Relaxed structures from a DFT study of interstitial O in Al2O3 (R-3c)

They can include metastable forms, forms that only their symmetry keeps from distorting, and reference structures, such as a clean host or a free molecule. Many lattices were held, and may come from another functional. Learned potentials proposed many of the starting structures, and made any amorphous part.

A supercell with the defect (76 Al and 115 O atoms, charge +1, net moment 1 μB), relaxed in HSE06:
191
Lattice="4.7596 10.9917 -4.3321 7.1393 -9.6178 -4.3321 -11.8989 -1.374 -4.3321" pbc="T T T"
Al -0.011 -0.009 -11.065
Al -0.005 -2.754 -10.583
Al -2.381 1.381 -10.577
Al 2.371 1.371 -10.592
O -3.104 -2.865 -9.75
O 4.027 -1.264 -9.758
O 6.21 -0.005 -9.759
O 4.024 1.26 -9.76
O -3.356 -8.175 -9.688
O -3.12 -5.38 -9.742
O -0.924 -4.13 -9.748
O 1.646 -2.86 -9.747
O -0.73 -1.267 -9.744
O -3.291 0.002 -9.747
O 1.453 -0.004 -9.747
O -0.732 1.261 -9.742
O -3.11 2.867 -9.739
O 1.645 2.859 -9.745
O -0.928 4.126 -9.733
O -3.117 5.391 -9.743
Al -4.766 -5.472 -8.879
Al -0.002 -5.499 -8.905
Al -2.38 -1.38 -8.909
Al 2.38 -1.377 -8.915
Al 7.129 -1.38 -8.914
Al 4.758 2.748 -8.932
Al -4.756 2.756 -8.904
Al -0.007 2.75 -8.904
Al -2.391 6.875 -8.907
Al -2.379 -4.123 -8.423
Al 2.37 -4.118 -8.426
Al -4.734 0.013 -8.429
Al -0.008 -0.007 -8.43
Al 4.77 0.001 -8.441
Al 9.507 -0.012 -8.412
Al -2.379 4.123 -8.413
Al 2.378 4.131 -8.43
Al -4.772 8.239 -8.422
Al -4.777 -8.238 -8.348
O -3.849 -9.621 -7.567
O -1.665 -8.356 -7.588
O -6.427 -8.35 -7.554
O 0.716 -6.758 -7.587
O -4.048 -6.747 -7.555
O -6.227 -5.487 -7.565
O -1.463 -5.497 -7.582
O 3.279 -5.489 -7.575
O -4.026 -4.236 -7.576
O 0.723 -4.232 -7.581
O 5.48 -4.235 -7.577
O -6.37 -2.663 -7.595
O -1.653 -2.638 -7.585
O 3.105 -2.634 -7.584
O 7.867 -2.645 -7.583
O -3.831 -1.374 -7.583
O 0.921 -1.367 -7.571
O 5.684 -1.373 -7.592
O 10.436 -1.383 -7.574
O -6.382 -0.116 -7.594
O -1.65 -0.112 -7.576
O 3.11 -0.116 -7.601
O 7.869 -0.121 -7.589
O -4.022 1.492 -7.578
O 0.724 1.481 -7.586
O 5.513 1.494 -7.616
O 10.239 1.48 -7.578
O -1.452 2.748 -7.571
O -6.202 2.753 -7.583
O 3.313 2.752 -7.605
O 8.057 2.753 -7.583
O -4.027 4.013 -7.574
O 0.735 4.003 -7.57
O 5.489 4.022 -7.592
O -6.414 5.602 -7.581
O -1.655 5.606 -7.575
O 3.106 5.611 -7.581
O -3.846 6.869 -7.586
O 0.919 6.867 -7.579
O -6.421 8.128 -7.581
O -1.663 8.129 -7.589
O -4.047 9.731 -7.596
Al 2.383 1.378 -6.841
Al 7.152 1.367 -6.75
Al -2.393 9.614 -6.753
Al -7.155 -6.859 -6.725
Al -2.385 -6.866 -6.737
Al 2.357 -6.873 -6.741
Al -4.747 -2.755 -6.737
Al -0.005 -2.753 -6.746
Al 9.518 -2.75 -6.736
Al 4.763 -2.74 -6.746
Al -7.098 1.376 -6.734
Al -2.378 1.375 -6.739
Al -4.762 5.495 -6.738
Al -0.005 5.492 -6.739
Al 4.756 5.505 -6.739
Al 2.365 -9.617 -6.261
Al -0.009 -5.491 -6.259
Al -7.127 -1.378 -6.273
Al -2.398 -1.376 -6.271
Al 2.389 -1.38 -6.266
Al 7.155 -1.39 -6.272
Al 0.013 2.744 -6.254
Al -4.75 2.755 -6.256
Al 4.81 2.769 -6.303
Al -2.384 6.866 -6.26
Al 2.374 6.861 -6.257
Al 7.133 6.879 -6.252
Al -4.767 -5.494 -6.24
Al 4.681 -5.467 -6.246
Al -9.522 2.767 -6.245
O 3.967 1.326 -5.519
O 4.019 -9.735 -5.415
O 1.642 -8.126 -5.429
O 6.381 -8.119 -5.372
O -0.929 -6.867 -5.423
O 3.815 -6.865 -5.405
O -3.112 -5.606 -5.407
O 1.638 -5.599 -5.413
O 6.336 -5.563 -5.367
O -5.494 -4.009 -5.408
O -0.733 -4.008 -5.413
O 4.003 -3.994 -5.408
O -8.079 -2.736 -5.426
O -3.307 -2.748 -5.415
O 1.446 -2.729 -5.404
O 6.215 -2.749 -5.42
O -10.305 -1.482 -5.415
O -5.492 -1.488 -5.422
O -0.746 -1.502 -5.428
O 4.047 -1.494 -5.436
O -7.896 0.113 -5.447
O -3.111 0.112 -5.412
O 1.678 0.133 -5.4
O 6.458 0.101 -5.432
O -5.685 1.374 -5.419
O -0.918 1.365 -5.413
O -7.873 2.632 -5.421
O -3.106 2.635 -5.404
O 1.705 2.61 -5.421
O 6.431 2.64 -5.425
O -5.491 4.233 -5.414
O -0.721 4.218 -5.399
O 4.042 4.23 -5.434
O -3.306 5.496 -5.413
O 1.454 5.485 -5.411
O 6.216 5.502 -5.415
O -0.733 6.747 -5.416
O 4.022 6.75 -5.411
O 1.634 8.343 -5.421
O 6.393 8.368 -5.423
O 3.798 9.573 -5.39
Al 4.727 -8.243 -4.551
Al -2.384 -4.12 -4.573
Al 2.359 -4.113 -4.565
Al -0.029 -0.051 -4.648
Al 4.867 -0.07 -4.591
Al -9.544 0.015 -4.572
Al -4.77 -0.005 -4.577
Al -2.386 4.127 -4.568
Al 2.393 4.131 -4.585
Al 4.755 8.218 -4.554
Al 2.695 1.36 -4.316
Al 2.374 -6.858 -4.094
Al -4.772 -2.757 -4.094
Al 4.75 -2.762 -4.09
Al -0.011 -2.745 -4.089
Al -7.154 1.373 -4.094
Al -2.407 1.374 -4.084
Al -0.003 5.492 -4.092
Al 4.763 5.487 -4.092
O -4.053 -1.266 -3.255
O 0.712 -1.185 -3.255
O 3.41 -0.057 -3.314
O -6.233 -0.002 -3.262
O 3.209 2.896 -3.329
O 3.102 5.379 -3.251
O 3.097 -5.374 -3.246
O 0.911 -4.104 -3.244
O -1.656 -2.855 -3.248
O 3.096 -2.851 -3.249
O -1.487 -0.012 -3.236
O -4.048 1.26 -3.249
O 0.388 1.368 -3.249
O -1.695 2.875 -3.223
O 0.915 4.103 -3.227
O 1.671 1.384 -2.887
Al -2.43 -1.397 -2.408
Al 2.382 -1.361 -2.419
Al -0.13 2.91 -2.272
Al -0.12 -0.059 -1.829
